Relaxed structures from a DFT study of one H2 molecule on free-standing pristine hexagonal bilayer SiO2

They can include metastable forms, forms that only their symmetry keeps from distorting, and reference structures, such as a clean host or a free molecule. Many lattices were held, and may come from another functional. Learned potentials proposed many of the starting structures, and made any amorphous part.

A sheet (2 H, 56 O and 28 Si atoms), relaxed in r2SCAN+rVV10:
86
Lattice="13.1536 4.5565 0 -10.5229 9.1131 0 0 0 18" pbc="T T F"
O 1.29 2.228 5.678
O -1.341 2.323 5.677
O 3.921 2.322 5.677
O -5.205 4.553 5.679
O 0.056 4.554 5.677
O 5.317 4.554 5.678
O 10.58 4.554 5.678
O -6.602 6.784 5.678
O -1.341 6.785 5.678
O 3.921 6.785 5.678
O 9.182 6.784 5.678
O -3.972 6.879 5.678
O 1.29 6.879 5.678
O 6.552 6.879 5.678
O -7.836 9.11 5.678
O -2.575 9.111 5.678
O 2.687 9.11 5.678
O -3.972 11.341 5.678
O 1.29 11.341 5.678
O -1.341 11.436 5.678
O 3.921 11.435 5.678
Si 2.632 1.516 6.212
Si 0.002 3.035 6.212
Si 5.263 3.035 6.213
Si -5.26 6.073 6.213
Si 0.002 6.073 6.212
Si 5.263 6.072 6.213
Si 10.525 6.072 6.212
Si -7.89 7.591 6.213
Si -2.629 7.592 6.213
Si 2.633 7.591 6.213
Si 7.894 7.591 6.213
Si -2.629 10.63 6.213
Si 2.633 10.629 6.213
Si 0.002 12.148 6.213
O 2.632 1.518 7.825
O 0.001 3.036 7.825
O 5.263 3.035 7.825
O -5.26 6.073 7.825
O 0.001 6.073 7.825
O 5.263 6.074 7.825
O 10.525 6.073 7.825
O -7.89 7.591 7.825
O -2.63 7.592 7.825
O 2.633 7.592 7.825
O 7.894 7.591 7.825
O -2.629 10.631 7.825
O 2.633 10.629 7.826
O 0.001 12.149 7.826
Si 2.632 1.517 9.438
Si 0.002 3.036 9.437
Si 5.263 3.035 9.438
Si -5.26 6.073 9.438
Si 0.001 6.073 9.438
Si 5.263 6.073 9.438
Si 10.524 6.073 9.437
Si -7.89 7.592 9.438
Si -2.629 7.592 9.438
Si 2.633 7.592 9.438
Si 7.894 7.592 9.438
Si -2.629 10.63 9.438
Si 2.633 10.629 9.438
Si 0.002 12.148 9.438
O -1.297 2.247 9.973
O 3.963 2.25 9.974
O 1.332 2.303 9.972
O 6.594 2.303 9.973
O -0.032 4.554 9.973
O 5.232 4.554 9.973
O 10.495 4.554 9.973
O -3.929 6.805 9.973
O 1.333 6.804 9.973
O 6.594 6.805 9.974
O -6.559 6.859 9.974
O -1.298 6.861 9.973
O 3.964 6.86 9.974
O 9.225 6.86 9.973
O -7.92 9.111 9.972
O -2.661 9.111 9.973
O 2.601 9.11 9.974
O 7.863 9.111 9.973
O -1.299 11.362 9.974
O 1.332 11.415 9.972
O 3.964 11.361 9.973
H -0.172 0.221 11.715
H 2.713 13.548 12.323

A sheet (2 H, 56 O and 28 Si atoms), relaxed in r2SCAN+rVV10:
86
Lattice="13.1536 4.5565 0 -10.5229 9.1131 0 0 0 18" pbc="T T F"
O -1.328 2.299 5.603
O 1.302 2.256 5.603
O 3.933 2.299 5.604
O -5.237 4.556 5.603
O 0.025 4.556 5.604
O 5.286 4.556 5.603
O 10.548 4.556 5.603
O -6.59 6.812 5.603
O -1.328 6.812 5.603
O 3.934 6.813 5.603
O 9.195 6.812 5.603
O -3.959 6.856 5.603
O 1.303 6.856 5.603
O 6.564 6.856 5.603
O -7.867 9.112 5.604
O -2.606 9.112 5.603
O 2.656 9.112 5.603
O -3.959 11.369 5.603
O -1.328 11.412 5.603
O 1.302 11.368 5.603
O 3.933 11.413 5.603
Si 2.63 1.518 6.139
Si 0 3.037 6.139
Si 5.261 3.037 6.139
Si -5.262 6.075 6.139
Si 0 6.075 6.139
Si 5.261 6.075 6.139
Si 10.523 6.074 6.139
Si -7.892 7.593 6.139
Si -2.631 7.593 6.139
Si 2.631 7.593 6.138
Si 7.892 7.593 6.139
Si -2.631 10.631 6.138
Si 2.631 10.631 6.139
Si 0 12.15 6.138
O 2.63 1.518 7.752
O 0 3.036 7.752
O 5.261 3.037 7.751
O -5.262 6.075 7.751
O 0 6.075 7.751
O 5.261 6.076 7.751
O 10.523 6.074 7.751
O -7.892 7.593 7.752
O -2.631 7.593 7.751
O 2.631 7.593 7.751
O 7.893 7.593 7.751
O -2.632 10.631 7.751
O 2.63 10.631 7.751
O 0 12.15 7.751
Si 2.631 1.518 9.365
Si 0 3.037 9.364
Si 5.261 3.037 9.364
Si -5.261 6.074 9.364
Si 0 6.074 9.364
Si 5.261 6.075 9.364
Si 10.523 6.074 9.364
Si -7.892 7.593 9.364
Si -2.631 7.593 9.364
Si 2.631 7.593 9.364
Si 7.892 7.593 9.364
Si -2.632 10.631 9.364
Si 2.631 10.63 9.364
Si 0 12.149 9.364
O -1.303 2.254 9.9
O 1.326 2.297 9.9
O 3.958 2.257 9.9
O 6.588 2.298 9.9
O -0.025 4.556 9.899
O 5.237 4.556 9.899
O 10.5 4.555 9.899
O -3.934 6.813 9.899
O 1.327 6.812 9.899
O 6.589 6.813 9.9
O -6.565 6.855 9.9
O -1.303 6.855 9.9
O 3.958 6.855 9.9
O 9.22 6.854 9.9
O -7.917 9.112 9.899
O -2.655 9.112 9.899
O 2.606 9.112 9.899
O 7.868 9.112 9.899
O -1.304 11.369 9.899
O 1.327 11.411 9.898
O 3.958 11.369 9.899
H 13.06 4.605 11.67
H 2.647 13.614 12.397

A sheet (2 H, 56 O and 28 Si atoms), relaxed in r2SCAN+rVV10:
86
Lattice="13.1536 4.5565 0 -10.5229 9.1131 0 0 0 18" pbc="T T F"
O 3.923 2.319 6.845
O 0.045 4.557 6.845
O -6.599 6.794 6.845
O 9.183 6.794 6.845
O 2.677 9.111 6.845
O -1.34 11.43 6.845
O 1.291 2.236 6.859
O -1.338 2.316 6.858
O -5.215 4.556 6.854
O 5.309 4.556 6.853
O 10.571 4.556 6.859
O -1.339 6.794 6.852
O 3.922 6.792 6.853
O -3.969 6.874 6.852
O 1.291 6.875 6.854
O 6.552 6.876 6.852
O -7.848 9.113 6.858
O -2.585 9.112 6.852
O -3.97 11.35 6.854
O 1.293 11.352 6.858
O 3.922 11.432 6.859
Si 2.634 1.521 7.389
Si 0 3.041 7.389
Si 5.26 3.037 7.387
Si -5.262 6.075 7.387
Si -0.001 6.074 7.387
Si 5.261 6.074 7.387
Si 10.519 6.077 7.388
Si -7.889 7.592 7.388
Si -2.631 7.593 7.387
Si 2.631 7.594 7.387
Si 7.892 7.593 7.387
Si -2.63 10.631 7.387
Si 2.631 10.627 7.388
Si -0.004 12.148 7.388
H -0.005 0.009 8.655
O 2.648 1.529 9
O 5.258 3.036 9
O -0.001 3.058 9
O -5.264 6.077 9
O -0.001 6.071 9
O 5.261 6.075 9
O 10.504 6.085 9
O -7.874 7.583 9
O -2.631 7.593 9
O 2.632 7.597 9
O 7.894 7.591 9
O -2.628 10.633 9
O 2.631 10.611 9
O -0.019 12.139 9
H 0.011 0.006 9.4
Si 2.634 1.52 10.611
Si 0 3.041 10.611
Si 5.26 3.037 10.613
Si -5.262 6.075 10.613
Si 0 6.074 10.613
Si 5.261 6.075 10.612
Si 10.519 6.077 10.611
Si -7.889 7.592 10.611
Si -2.631 7.593 10.612
Si 2.631 7.594 10.613
Si 7.892 7.593 10.613
Si -2.63 10.631 10.613
Si 2.631 10.627 10.611
Si -0.004 12.148 10.611
O -1.299 2.249 11.141
O 1.329 2.303 11.142
O 6.592 2.305 11.146
O 5.23 4.556 11.148
O 10.494 4.556 11.142
O -3.93 6.806 11.147
O 1.331 6.807 11.146
O 6.592 6.807 11.148
O -1.299 6.862 11.148
O 3.962 6.861 11.148
O -7.926 9.113 11.141
O -2.664 9.112 11.147
O 7.86 9.112 11.146
O 1.332 11.419 11.141
O 3.96 11.366 11.141
O 3.962 2.252 11.155
O -0.032 4.557 11.155
O -6.56 6.861 11.155
O 9.222 6.861 11.155
O 2.6 9.111 11.155
O -1.301 11.363 11.155

A sheet (2 H, 56 O and 28 Si atoms), relaxed in r2SCAN+rVV10:
86
Lattice="13.1536 4.5565 0 -10.5229 9.1131 0 0 0 18" pbc="T T F"
H 13.116 4.578 5.599
H -10.477 9.079 6.335
O 1.294 2.244 8.106
O -1.337 2.313 8.106
O 3.925 2.313 8.105
O -5.223 4.557 8.105
O 0.039 4.557 8.105
O 5.3 4.557 8.105
O 10.561 4.557 8.106
O -6.597 6.801 8.105
O -1.336 6.801 8.105
O 3.925 6.801 8.105
O 9.186 6.801 8.104
O -3.967 6.87 8.105
O 1.295 6.87 8.105
O 6.556 6.87 8.105
O -7.855 9.114 8.105
O -2.592 9.113 8.105
O 2.67 9.113 8.105
O -3.967 11.357 8.105
O -1.336 11.425 8.104
O 1.295 11.358 8.105
O 3.925 11.427 8.106
Si 2.63 1.52 8.64
Si -0.002 3.038 8.64
Si 5.261 3.038 8.64
Si -5.262 6.076 8.64
Si -0.001 6.076 8.64
Si 5.261 6.076 8.64
Si 10.521 6.076 8.64
Si -7.893 7.595 8.64
Si -2.631 7.594 8.64
Si 2.63 7.595 8.64
Si 7.891 7.595 8.64
Si -2.632 10.632 8.64
Si 2.63 10.632 8.64
Si -0.001 12.151 8.64
O 2.63 1.519 10.253
O -0.001 3.038 10.253
O 5.261 3.038 10.253
O -5.263 6.077 10.253
O -0.001 6.075 10.253
O 5.26 6.076 10.253
O 10.521 6.077 10.252
O -7.893 7.594 10.253
O -2.631 7.594 10.253
O 2.631 7.595 10.253
O 7.892 7.594 10.253
O -2.631 10.633 10.253
O 2.63 10.632 10.253
O -0.002 12.15 10.253
Si 2.63 1.519 11.865
Si -0.001 3.038 11.865
Si 5.261 3.038 11.865
Si -5.262 6.076 11.865
Si -0.001 6.075 11.865
Si 5.261 6.076 11.865
Si 10.522 6.076 11.865
Si -7.893 7.595 11.865
Si -2.631 7.594 11.865
Si 2.63 7.595 11.865
Si 7.891 7.595 11.865
Si -2.631 10.632 11.865
Si 2.63 10.632 11.865
Si -0.001 12.151 11.865
O -1.305 2.259 12.401
O 1.326 2.298 12.401
O 3.956 2.259 12.401
O 6.587 2.298 12.401
O -0.023 4.557 12.401
O 5.238 4.557 12.401
O 10.499 4.557 12.4
O -3.936 6.816 12.401
O 1.326 6.816 12.401
O 6.587 6.816 12.401
O -6.566 6.855 12.401
O -1.305 6.854 12.401
O 3.956 6.854 12.401
O 9.218 6.855 12.401
O -7.915 9.113 12.401
O -2.654 9.113 12.401
O 2.607 9.113 12.401
O 7.869 9.114 12.4
O -1.305 11.372 12.401
O 1.326 11.411 12.401
O 3.956 11.372 12.401
